Relaxed structures: amorphous SiO2/HfO2 with an oxide layer of 75% P and 25% Tl

Each slab has the added oxide between SiO2 below and HfO2 above. Learned potentials melted, quenched and relaxed it. DFT then relaxed only its middle, for up to 12 steps.

A slab (Hf24O112P6Si24Tl2), relaxed in r2SCAN:
168
Lattice="10.5 0 0 0 10.5 0 0 0 30" pbc="T T F"
O 3.506 0.895 5.098
O 6.03 0.002 5.226
O 0.724 1.404 5.249
O 8.492 1.073 5.326
O 3.828 8.836 5.537
Si 4.524 10.298 5.761
Si 2.151 1.126 5.981
Si 9.848 1.529 6.106
O 1.508 7.546 6.099
Si 7.138 0.727 6.171
O 4.62 3.964 6.211
O 7.426 4.479 6.155
O 1.972 4.996 6.308
O 9.909 5.659 6.389
O 9.697 3.078 6.512
Si 2.565 8.672 6.582
O 6.497 2.115 6.742
O 1.912 10.171 6.703
Si 6.124 3.7 6.813
Si 0.924 6.165 6.773
O 2.488 2.455 6.877
Si 3.104 3.962 6.878
Si 8.919 4.444 6.861
O 4.598 0.019 7.399
O 9.974 0.565 7.419
O 7.571 10.186 7.355
O 3.237 8.404 8.056
Si 8.942 10.105 8.237
O 3.309 4.565 8.343
O 0.801 6.593 8.342
O 6.092 4.233 8.357
O 8.658 4.427 8.479
O 9.435 8.549 8.472
Si 4.135 9.627 8.684
Si 10.276 7.413 9.277
Si 7.307 4.33 9.37
O 5.438 9.118 9.495
O 3.311 0.175 9.558
O 8.825 0.17 9.746
Si 3.191 4.734 10.035
O 7.451 2.906 10.111
O 9.355 6.37 10.096
O 6.979 5.519 10.424
O 0.798 8.002 10.379
O 4.637 4.364 10.708
O 2.692 6.2 10.694
O 2.187 3.674 10.826
Si 5.73 9.157 11.091
Si 3.203 0.208 11.152
Si 8.56 0.051 11.336
O 1.655 10.405 11.406
Si 1.478 6.998 11.495
O 7.056 9.968 11.506
Si 9.383 5.705 11.608
O 5.936 7.671 11.59
Si 7.871 2.922 11.67
O 3.522 1.634 11.768
O 8.962 4.138 11.812
Si 6.753 6.336 11.831
O 4.353 9.722 11.765
O 8.566 1.516 12.01
O 0.413 5.909 12.059
O 9.714 9.663 12.093
Si 2.664 2.928 12.207
Si 5.162 4.121 12.264
O 6.425 3.087 12.421
O 8.248 6.561 12.413
Si 0.796 9.601 12.493
O 1.564 8.159 12.683
O 5.787 5.502 12.816
O 1.381 2.449 13.106
O 3.815 3.701 13.051
O 1.032 0.036 13.852
P 0.731 1.549 14.21
O 2.256 5.527 14.281
O 9.818 1.797 14.476
Tl 4.353 9.186 14.871
O 6.938 8.405 15.232
O 1.669 1.838 15.465
P 2.342 6.237 15.552
O 8.424 6.287 15.666
O 1.506 7.495 15.715
O 3.814 6.569 16.006
Tl 7.886 0.53 16.142
P 7.946 7.689 16.087
O 9.16 8.591 16.416
O 1.468 10.246 16.735
O 9.931 4.361 16.776
O 1.829 5.24 16.803
P 1.443 1.242 16.947
O 6.211 4.767 16.95
O 5.011 10.358 16.962
Hf 8.035 5.187 17.448
Hf 0.615 8.449 17.383
O 0.127 1.741 17.509
Hf 5.173 6.404 17.461
O 7.23 7.244 17.463
P 0.477 5.113 17.555
O 2.625 1.805 17.736
O 10.354 6.461 17.976
O 2.201 7.934 18.427
P 5.234 9.865 18.357
O 8.259 3.237 18.526
O 4.888 8.332 18.502
O 3.97 5.777 18.788
O 6.699 10.082 18.775
O 0.738 4.373 18.915
O 10.418 9.345 18.931
O 4.546 3.194 19.245
O 7.127 5.481 19.327
O 4.253 0.044 19.4
Hf 9.986 2.505 19.396
Hf 6.512 3.229 19.644
Hf 3.172 1.791 19.7
O 1.252 1.35 20.018
Hf 3.304 7.768 19.987
O 9.213 0.941 20.22
O 6.592 1.58 20.596
Hf 3.967 4.858 20.622
Hf 0.394 10.069 20.648
O 2.239 6.181 20.749
Hf 7.536 10.287 20.696
Hf 0.269 5.469 20.823
O 9.159 6.476 20.888
O 4.992 6.647 20.872
O 9.753 3.707 21.027
O 2.624 3.376 21.075
Hf 7.051 6.534 21.058
O 6.477 8.607 21.091
O 2.167 9.031 21.099
O 5.88 4.198 21.247
O 9.218 9.163 21.297
O 0.577 5.038 22.836
O 4.062 5.039 22.837
O 7.567 5.038 22.832
O 0.576 10.29 22.84
O 4.071 10.288 22.844
O 7.575 10.289 22.846
O 0.577 2.512 23.039
O 4.074 2.512 23.037
O 7.578 2.513 23.034
O 0.571 7.764 23.032
O 4.07 7.763 23.038
O 7.572 7.762 23.029
Hf 2.325 3.63 23.325
Hf 5.824 3.628 23.318
Hf 9.328 3.627 23.321
Hf 2.32 8.88 23.325
Hf 5.822 8.88 23.328
Hf 9.322 8.88 23.324
Hf 0.577 1.041 24.428
Hf 4.076 1.043 24.428
Hf 7.577 1.045 24.428
Hf 0.57 6.294 24.422
Hf 4.068 6.29 24.422
Hf 7.569 6.293 24.417
O 5.828 2.192 24.848
O 2.321 5 24.798
O 5.817 4.999 24.787
O 9.321 5.002 24.788
O 5.822 7.44 24.85
O 9.318 7.442 24.849
O 2.323 10.249 24.8
O 5.825 10.25 24.801
O 9.33 10.25 24.798
O 2.327 2.192 24.855
O 9.326 2.193 24.855
O 2.317 7.443 24.851

A slab (Hf24O112P6Si24Tl2), relaxed in r2SCAN:
168
Lattice="10.5 0 0 0 10.5 0 0 0 30" pbc="T T F"
O 4.682 3.587 5.217
O 3.889 1.062 5.301
O 7.399 4.626 5.329
O 5.248 6.187 5.294
O 4.439 8.883 5.391
O 0.279 1.008 5.734
O 2.062 2.992 5.654
Si 5.783 4.693 5.712
Si 3.622 2.554 5.94
O 9.86 3.636 5.905
O 8.658 9.953 5.99
O 9.553 6.292 6.063
Si 5.192 7.603 6.089
Si 4.602 10.347 6.098
Si 0.587 2.57 6.226
Si 8.778 4.847 6.229
O 6.201 0.14 6.266
O 6.732 8.081 6.366
O 0.325 8.695 6.5
Si 10.162 10.208 6.531
Si 7.301 9.563 6.768
Si 10.303 7.266 7.154
O 5.727 4.439 7.305
O 4.367 7.405 7.459
O 3.867 2.398 7.56
O 4.069 10.345 7.643
O 0.714 2.523 7.841
O 8.222 4.952 7.776
O 1.017 6.368 7.77
O 10.142 0.188 8.085
O 9.318 7.638 8.399
O 7.586 9.566 8.371
Si 6.739 4.906 8.462
Si 4.22 1.172 8.585
Si 10.347 1.604 8.852
Si 4.479 6.776 8.933
O 3.24 5.72 9.086
O 5.979 6.19 9.076
O 8.947 2.354 9.155
Si 1.636 5.964 9.216
O 5.691 1.347 9.277
Si 8.502 8.648 9.362
O 6.858 3.902 9.689
O 3.207 0.976 9.833
O 0.954 4.659 9.933
O 4.284 7.886 10.081
O 0.603 1.39 10.234
O 1.337 7.223 10.208
Si 8.141 3.163 10.306
O 7.524 7.871 10.411
O 9.489 9.471 10.375
Si 6.152 1.181 10.848
O 9.069 4.287 11.018
O 6.483 10.136 11.105
O 7.448 2.054 11.263
Si 3.482 0.764 11.428
Si 0.153 4.474 11.358
Si 4.113 8.188 11.658
Si 6.955 8.712 11.692
Si 0.707 1.557 11.829
O 4.854 1.568 11.756
Si 1.304 7.185 11.833
O 3.642 9.712 11.814
Si 9.702 9.459 11.999
O 0.484 3.118 12.182
O 0.571 5.779 12.241
O 2.227 1.27 12.288
O 2.88 7.308 12.307
O 5.613 8.007 12.321
O 0.418 8.43 12.378
O 10.191 0.45 12.472
O 8.266 8.992 12.639
O 7.919 2.623 14.489
Tl 5.353 3.532 14.618
O 5.21 1.042 14.867
Tl 2.177 9.32 14.956
O 10.338 3.117 15.267
O 1.399 5.057 15.431
O 9.558 9.058 15.544
O 7.251 10.125 15.488
P 8.886 2.497 15.58
O 9.355 5.391 15.657
O 3.657 7.088 15.807
O 9.316 1.01 15.91
P 5.856 0.359 16.012
P 0.104 4.547 15.965
O 6.729 6.649 16.151
O 0.979 7.538 16.186
P 8.655 10.08 16.178
O 5.037 9.637 16.477
O 8.542 3.178 16.902
Hf 5.224 7.637 16.853
Hf 2.374 6.202 16.997
O 6.355 1.239 17.138
O 6.194 4.145 17.123
Hf 7.828 5.331 17.065
O 2.92 4.33 17.497
O 0.174 4.382 17.508
Hf 10.323 8.24 17.535
O 8.655 9.771 17.652
O 0.947 9.97 17.872
O 8.839 6.785 18.318
O 4.157 6.753 18.391
O 6.485 8.2 18.383
Hf 6.325 2.821 18.58
O 1.201 7.06 18.594
O 4.462 1.834 18.734
O 1.026 1.893 18.824
O 8.217 1.871 18.897
Hf 9.736 3.216 19.084
Hf 3.106 3.3 19.115
O 7.873 4.46 19.126
P 1.078 0.321 19.171
O 4.99 4.209 19.642
O 2.43 -0.001 19.79
P 6.367 8.619 19.81
O 10.32 10.455 19.987
O 5.085 9.365 20.099
O 2.592 4.938 20.225
O 10.165 4.922 20.188
Hf 8.541 6.119 20.229
Hf 4.339 6.026 20.271
O 7.591 9.372 20.27
Hf 8.412 0.742 20.485
Hf 4.344 0.781 20.462
Hf 1.188 6.39 20.469
O 6.343 1.646 20.676
O 6.364 7.231 20.652
O 3.101 2.265 20.942
O 9.659 2.34 20.896
O 2.915 7.356 20.935
O 9.914 7.401 20.887
O 1.153 0.896 22.549
O 8.148 0.898 22.549
O 4.654 0.895 22.553
O 1.143 6.146 22.552
O 4.642 6.146 22.552
O 8.137 6.147 22.555
O 1.146 3.425 22.742
O 4.647 3.424 22.749
O 8.146 3.428 22.746
O 1.147 8.674 22.747
O 4.649 8.675 22.749
O 8.148 8.675 22.747
Hf 2.896 2.311 23.032
Hf 6.397 2.311 23.035
Hf 9.896 2.313 23.028
Hf 2.897 7.562 23.033
Hf 6.396 7.56 23.037
Hf 9.896 7.561 23.035
Hf 1.143 4.897 24.136
Hf 4.643 4.899 24.138
Hf 8.143 4.897 24.139
Hf 1.15 10.149 24.134
Hf 4.651 10.148 24.139
Hf 8.15 10.148 24.136
O 2.901 0.947 24.51
O 6.402 0.944 24.512
O 9.899 0.944 24.502
O 2.892 6.196 24.51
O 6.387 6.193 24.513
O 9.889 6.193 24.509
O 9.896 3.75 24.559
O 2.891 3.753 24.558
O 6.395 3.751 24.563
O 2.899 9.005 24.558
O 6.401 9.001 24.564
O 9.9 9.002 24.563

A slab (Hf24O112P6Si24Tl2), relaxed in r2SCAN:
168
Lattice="10.5 0 0 0 10.5 0 0 0 30" pbc="T T F"
O 6.951 3.549 5.209
O 6.337 0.711 5.279
O 8.089 6.135 5.535
O 4.456 2.57 5.58
O 9.718 8.455 5.592
Si 6.037 2.273 5.721
O 1.895 8.942 5.743
O 7.079 8.586 5.761
O 0.237 0.528 5.886
Si 8.378 7.651 6.127
O 2.039 2.406 6.216
Si 7.242 4.876 6.181
Si 0.393 9.435 6.185
Si 6.135 9.835 6.2
O 3.613 6.975 6.271
O 4.548 9.423 6.25
O 5.799 5.492 6.575
Si 3.227 8.515 6.598
O 9.952 2.892 6.707
Si 0.662 1.818 6.792
Si 3.451 2.865 6.835
O 3.433 4.455 7.117
Si 4.321 5.8 7.141
O 6.229 2.314 7.318
O 8.01 4.345 7.526
O 8.595 7.397 7.714
O 6.647 10.227 7.698
O 0.296 9.447 7.798
Si 8.977 3.139 7.99
O 2.76 8.645 8.172
Si 6.831 1.205 8.319
O 3.767 2.085 8.253
O 0.946 1.65 8.403
O 8.358 1.677 8.421
O 4.397 6.359 8.637
Si 1.286 8.733 8.86
O 0.512 7.299 9.036
Si 9.336 7.38 9.153
O 9.809 3.438 9.36
O 5.892 1.259 9.636
Si 4.355 1.773 9.739
Si 0.698 2.647 9.657
O 1.742 3.885 9.801
O 8.803 8.674 9.958
O 8.993 6.08 10.102
Si 4.431 6.594 10.204
O 3.343 0.675 10.348
O 1.344 9.518 10.262
O 4.643 8.156 10.598
O 4.425 2.973 10.84
O 3.026 6.045 10.764
O 0.895 1.626 10.912
Si 1.896 0.338 11.001
O 5.612 5.759 11.001
Si 1.968 4.88 11.069
O 0.66 5.643 11.563
Si 9.639 6.113 11.6
Si 8.538 8.868 11.583
O 6.94 8.544 11.871
Si 5.352 8.508 12.038
O 9.001 10.257 12.106
O 9.374 7.567 12.213
O 2.485 3.914 12.257
Si 3.929 3.222 12.375
O 2.199 0.031 12.577
Si 5.5 5.771 12.627
O 9.038 5.017 12.683
O 4.786 9.879 12.663
O 4.872 7.227 12.991
O 4.859 4.36 13.104
Si 3.62 0.259 13.339
O 4.016 1.847 13.25
O 6.89 5.871 13.459
P 8.124 5.076 13.93
Tl 9.91 0.514 14.035
O 7.89 3.734 14.47
O 1.746 3.16 14.608
O 8.963 8.625 14.851
O 3.435 10.202 14.876
O 8.743 6.085 15.004
P 8.795 7.496 15.75
O 0.788 5.278 15.756
Tl 5.59 3.096 15.932
P 1.418 3.765 15.88
P 3.972 0.007 16.336
O 5.333 0.612 16.275
O 0.107 2.981 16.464
O 10.167 7.264 16.626
O 2.106 7.279 16.742
O 8.504 1.561 16.809
O 2.899 0.931 16.948
O 2.486 3.986 16.918
P 0.908 6.385 16.854
O 7.774 7.586 16.855
O 8.396 4.174 17.012
P 9.182 2.888 17.085
O 3.929 9.223 17.238
O 0.95 5.761 18.281
O 9.376 2.768 18.643
Hf 2.856 8.079 18.567
O 9.254 9.626 18.63
O 6.74 9.743 18.715
O 6.814 2.681 18.814
O 3.987 2.754 18.752
O 6.539 6.104 18.799
O 3.641 6.172 18.772
O 1.679 9.759 18.796
Hf 8.025 0.843 18.88
O 1.432 2.683 18.885
O 9.05 6.223 18.869
Hf 2.665 1.12 18.95
Hf 2.766 4.361 19.015
Hf 7.995 7.959 18.951
Hf 7.904 4.556 19.104
O 4.27 8.213 20.009
O 4.255 0.743 20.157
Hf 5.398 2.688 20.227
Hf 5.201 6.233 20.217
Hf 0.148 9.656 20.176
O 9.461 0.941 20.345
Hf 0.092 2.686 20.344
Hf 0.019 6.206 20.275
Hf 5.559 9.723 20.315
O 1.504 7.764 20.404
O 4.227 4.442 20.506
O 9.415 4.4 20.537
O 9.463 7.989 20.522
O 1.475 0.945 20.744
O 6.796 0.944 20.707
O 1.484 4.539 20.666
O 6.746 7.935 20.692
O 6.697 4.418 20.752
O 0.354 2.689 22.366
O 5.603 2.689 22.373
O 0.354 6.189 22.368
O 5.603 6.188 22.374
O 0.355 9.688 22.369
O 5.604 9.688 22.373
O 2.881 2.684 22.568
O 8.13 2.684 22.569
O 2.882 6.184 22.567
O 8.13 6.185 22.568
O 2.883 9.684 22.565
O 8.132 9.683 22.569
Hf 1.77 0.934 22.852
Hf 7.019 0.933 22.858
Hf 1.769 4.434 22.851
Hf 7.018 4.434 22.857
Hf 1.769 7.934 22.851
Hf 7.018 7.934 22.857
Hf 4.354 2.683 23.958
Hf 9.607 2.683 23.952
Hf 4.353 6.183 23.957
Hf 9.606 6.184 23.953
Hf 4.354 9.682 23.956
Hf 9.607 9.682 23.955
O 0.401 0.937 24.325
O 5.65 0.936 24.33
O 0.401 4.435 24.323
O 5.65 4.436 24.331
O 0.402 7.936 24.326
O 5.65 7.937 24.331
O 3.209 0.933 24.38
O 8.461 0.933 24.38
O 3.209 4.435 24.379
O 8.461 4.434 24.379
O 3.208 7.933 24.378
O 8.461 7.933 24.382

A slab (Hf24O112P6Si24Tl2), relaxed in r2SCAN:
168
Lattice="10.5 0 0 0 10.5 0 0 0 30" pbc="T T F"
O 7.549 8.555 5.144
O 9.002 6.321 5.326
O 10.416 8.448 5.281
O 5.518 10.246 5.489
O 6.22 2.295 5.676
Si 8.935 7.883 5.685
O 3.552 1.296 5.786
O 8.865 1.651 5.869
O 2.024 6.709 5.938
O 2.268 9.375 5.897
O 0.997 1.225 6.014
O 8.237 4.099 6.136
O 0.493 4.634 6.084
Si 5.123 1.172 6.166
Si 1.264 8.144 6.185
Si 6.49 9.203 6.223
Si 2.34 0.419 6.42
Si 7.66 2.62 6.388
Si 9.44 5.14 6.354
Si 10.136 1.412 6.839
Si 1.809 5.321 6.804
O 3.163 4.462 7.107
O 5.609 8.139 7.079
O 8.773 8.165 7.294
O 7.305 10.165 7.271
O 9.89 0.076 7.717
O 0.75 8.021 7.734
O 5.156 1.197 7.804
O 9.471 5.821 7.831
O 10.246 2.674 7.868
O 2.434 0.303 8.03
O 7.465 2.416 7.992
Si 8.641 9.618 7.996
O 1.423 5.681 8.357
O 5.323 3.706 8.504
Si 4.047 4.688 8.499
O 4.529 6.225 8.51
Si 0.167 6.698 8.53
Si 5.025 7.752 8.555
Si 6.013 2.256 8.701
O 3.753 8.69 8.971
Si 2.838 9.984 9.352
Si 10.301 2.832 9.463
O 6.257 7.841 9.619
O 8.428 9.437 9.566
O 1.335 2.552 9.93
O 3.298 4.322 9.886
O 10.319 7.139 10.01
O 9.909 4.283 10.108
O 6.184 1.774 10.227
O 9.303 1.78 10.182
O 1.464 9.69 10.201
O 3.726 0.418 10.328
Si 7.333 8.675 10.493
Si 2.329 3.474 10.841
O 6.503 9.789 11.279
Si 9.813 7.356 11.528
O 8.248 7.802 11.506
Si 6.376 0.867 11.573
Si 10.314 4.469 11.698
Si 9.273 1.676 11.808
O 3.088 2.471 11.843
O 1.435 4.469 11.755
Si 0.99 9.899 11.75
Si 3.537 0.925 11.861
O 10.357 0.506 12.133
O 0.319 8.467 12.202
O 7.761 1.339 12.289
O 9.835 5.904 12.265
O 9.716 3.13 12.429
O 5.034 0.94 12.5
O 2.379 10.424 12.51
O 2.612 1.582 15.511
Tl 1.996 9.742 15.51
P 2.383 2.292 16.803
O 1.239 3.291 16.804
O 8.368 4.959 16.798
O 10.209 8.392 16.76
O 0.567 5.968 16.858
O 5.829 5.321 16.96
O 8.251 0.252 17.275
Tl 4.578 7.618 17.348
O 3.63 2.996 17.367
O 6.578 2.325 17.478
O 9.085 2.486 17.507
P 7.228 5.639 17.549
O 7.558 7.134 17.548
Hf 10.093 4.194 17.581
P 0.44 7.285 17.582
O 1.912 1.091 17.808
P 7.887 1.629 17.924
O 1.765 7.836 18.149
Hf 8.649 8.914 18.112
Hf 5.202 3.688 18.406
O 6.74 9.345 18.631
O 7.048 4.912 18.95
O 10.034 7.167 18.854
P 1.696 1.112 19.413
O 7.814 1.468 19.444
O 10.065 4.493 19.433
O 5.914 7.243 19.579
O 0.306 1.632 19.719
O 9.651 9.408 19.764
O 1.952 10.152 19.814
O 2.725 2.117 19.863
O 5.26 2.462 19.929
O 4.45 5.087 19.889
P 6.136 8.723 19.891
O 4.788 9.426 20.039
Hf 1.126 8.174 20.239
O 1.487 6.141 20.555
Hf 6.431 5.646 20.962
Hf 10.036 5.526 21.142
O 8.218 6.309 21.132
O 7.096 8.931 21.058
Hf 6.806 2.09 21.218
O 8.244 3.437 21.277
O 2.746 8.054 21.441
Hf 9.814 2.168 21.517
Hf 3.365 5.901 21.47
Hf 3.799 2.495 21.609
Hf 9.004 9.487 21.698
O 10.408 7.744 21.822
Hf 3.772 9.773 21.753
O 8.177 0.801 21.876
O 5.689 3.835 22.032
O 2.857 4.116 22.026
O 5.271 6.936 21.983
O 0.072 0.319 22.08
O 5.372 0.724 22.056
O 2.757 0.825 22.064
O 0.217 3.885 22.083
O 4.199 2.246 23.705
O 9.452 2.249 23.695
O 4.201 5.743 23.705
O 9.452 5.742 23.695
O 4.205 9.242 23.703
O 9.455 9.241 23.695
O 1.479 2.237 23.897
O 6.726 2.242 23.9
O 1.479 5.737 23.899
O 6.728 5.74 23.901
O 1.482 9.238 23.894
O 6.729 9.24 23.896
Hf 0.369 0.487 24.179
Hf 5.616 0.49 24.189
Hf 0.366 3.988 24.182
Hf 5.614 3.991 24.19
Hf 0.369 7.486 24.18
Hf 5.617 7.491 24.188
Hf 2.95 2.236 25.289
Hf 8.204 2.241 25.283
Hf 2.951 5.737 25.289
Hf 8.205 5.739 25.284
Hf 2.952 9.237 25.286
Hf 8.206 9.239 25.281
O 9.499 0.493 25.649
O 1.805 0.485 25.71
O 4.247 0.49 25.66
O 7.06 0.49 25.71
O 1.804 3.985 25.712
O 4.245 3.991 25.663
O 7.057 3.99 25.713
O 9.498 3.993 25.656
O 1.805 7.489 25.711
O 4.247 7.489 25.66
O 7.059 7.492 25.711
O 9.499 7.489 25.651

A slab (Hf24O112P6Si24Tl2), relaxed in r2SCAN:
168
Lattice="10.5 0 0 0 10.5 0 0 0 30" pbc="T T F"
O 5.884 4.93 5.226
O 6.747 2.186 5.312
O 7.482 9.965 5.378
O 4.007 6.961 5.51
O 6.456 7.503 5.524
O 4.28 2.982 5.675
O 2.08 8.963 5.718
O 2.395 1.121 5.794
O 1.597 6.34 5.847
Si 5.82 3.424 5.881
O 1.711 3.65 5.878
Si 5.43 6.338 5.953
Si 7.099 0.85 6.178
Si 2.645 7.499 6.199
O 8.898 7.745 6.236
Si 7.484 8.54 6.19
Si 2.865 2.581 6.315
O 9.919 5.189 6.297
Si 1.023 4.974 6.489
Si 1.762 10.338 6.548
O 0.201 0.15 6.878
O 5.765 0.5 7.078
Si 9.241 6.435 7.127
O 8.332 1.097 7.198
O 6.34 3.605 7.422
O 5.428 6.012 7.568
O 7.07 8.876 7.738
O 7.943 5.783 7.818
O 2.886 7.628 7.804
O 3.097 2.569 7.914
Si 9.657 0.679 8.008
O 2.472 10.2 7.992
O 1.308 4.886 8.091
Si 6.574 5.019 8.205
O 10.321 6.966 8.248
Si 6.027 9.979 8.328
Si 3.154 8.936 8.726
O 10.076 2.051 8.803
O 4.735 9.194 8.856
O 9.489 9.98 9.093
Si 0.527 5.827 9.175
Si 3.118 2.39 9.495
O 6.632 0.191 9.654
O 4.388 1.432 9.777
O 6.466 4.837 9.791
O 9.704 5.223 9.909
O 1.773 1.742 10.124
O 2.744 8.744 10.244
Si 0.177 2.002 10.341
O 3.438 3.765 10.296
O 1.575 6.195 10.338
Si 5.742 1.15 10.605
Si 9.549 9.858 10.744
O 6.638 2.444 10.936
O 9.894 0.888 11.183
Si 6.631 4.043 11.2
O 0.4 9.077 11.229
O 10.486 3.293 11.282
Si 9.647 4.658 11.425
Tl 6.337 8.049 11.439
O 8.323 9.185 11.465
Si 1.94 8.953 11.618
O 8.07 4.495 11.84
Si 3.73 3.882 11.898
O 5.202 0.4 11.952
Si 1.592 6.089 11.977
O 5.295 4.356 12.083
O 0.057 5.634 12.382
O 2.622 10.236 12.378
O 3.517 2.371 12.528
O 2.689 4.985 12.465
O 2.042 7.569 12.487
Si 3.81 0.78 12.743
Tl 9.052 8.683 14.225
O 4.177 0.572 14.306
O 9.947 0.396 14.7
O 4.224 5.446 15.308
O 1.857 6.629 15.313
P 4.285 10.463 15.72
O 6.773 5.062 15.789
O 5.795 9.951 15.753
O 1.47 1.316 15.941
O 2.166 4.166 15.914
P 2.8 5.543 15.852
O 3.381 9.281 15.907
P 0.23 0.417 15.97
O 0.603 9.448 16.371
O 6.059 7.581 16.477
O 8.659 3.483 16.645
O 4.171 1.086 16.718
P 7.819 4.731 16.843
Hf 1.92 8.028 16.945
P 6.463 8.992 16.871
O 7.924 9.35 16.876
O 9.896 0.881 17.229
Hf 5.281 5.76 17.174
O 8.676 5.945 17.189
Hf 2.565 2.539 17.253
O 3.161 6.25 17.267
O 3.782 3.932 18.08
O 6.764 4.453 18.052
O 0.613 7.251 18.248
O 5.804 9.33 18.22
O 0.996 3.207 18.283
Hf 9.597 2.804 18.39
O 7.73 1.364 18.565
O 2.888 8.611 18.577
O 2.597 1.061 18.758
Hf 9.085 10.12 18.781
O 5.649 6.557 19.047
Hf 9.402 6.47 19.163
O 8.339 8.239 19.197
Hf 4.08 10.136 19.294
O 8.99 4.423 19.395
O 5.503 1.19 19.735
O 0.28 9.62 19.689
O 9.954 1.447 19.816
P 6.99 1.249 19.944
Hf 3.223 4.413 19.985
Hf 6.489 7.987 20.142
Hf 6.896 4.536 20.208
Hf 1.528 7.924 20.212
Hf 1.332 1.019 20.334
O 5.049 4.13 20.34
O 7.664 10.388 20.432
O 2.77 6.294 20.634
O 5.028 9.144 20.629
O 7.469 2.559 20.67
O 7.701 6.308 20.739
O 0.031 6.716 20.664
O 2.458 2.76 20.784
O 2.56 9.878 20.787
O 1.365 1.053 22.431
O 6.617 1.051 22.433
O 1.361 4.541 22.442
O 6.612 4.54 22.436
O 1.364 8.039 22.431
O 6.615 8.041 22.429
O 3.89 1.044 22.622
O 9.14 1.047 22.63
O 3.886 4.54 22.636
O 9.137 4.544 22.639
O 3.886 8.037 22.62
O 9.137 8.045 22.627
Hf 2.77 2.791 22.921
Hf 8.022 2.794 22.923
Hf 2.769 6.288 22.921
Hf 8.022 6.293 22.918
Hf 2.774 9.791 22.908
Hf 8.024 9.795 22.917
Hf 0.109 1.044 24.016
Hf 5.356 1.04 24.013
Hf 0.106 4.543 24.025
Hf 5.357 4.538 24.018
Hf 0.106 8.044 24.014
Hf 5.355 8.038 24.008
O 1.398 2.79 24.395
O 4.206 2.786 24.447
O 6.646 2.792 24.393
O 1.396 6.295 24.392
O 4.207 6.293 24.444
O 6.645 6.292 24.385
O 9.456 6.298 24.446
O 1.397 9.795 24.376
O 4.207 9.788 24.434
O 6.645 9.791 24.38
O 9.459 9.794 24.445
O 9.458 2.793 24.452
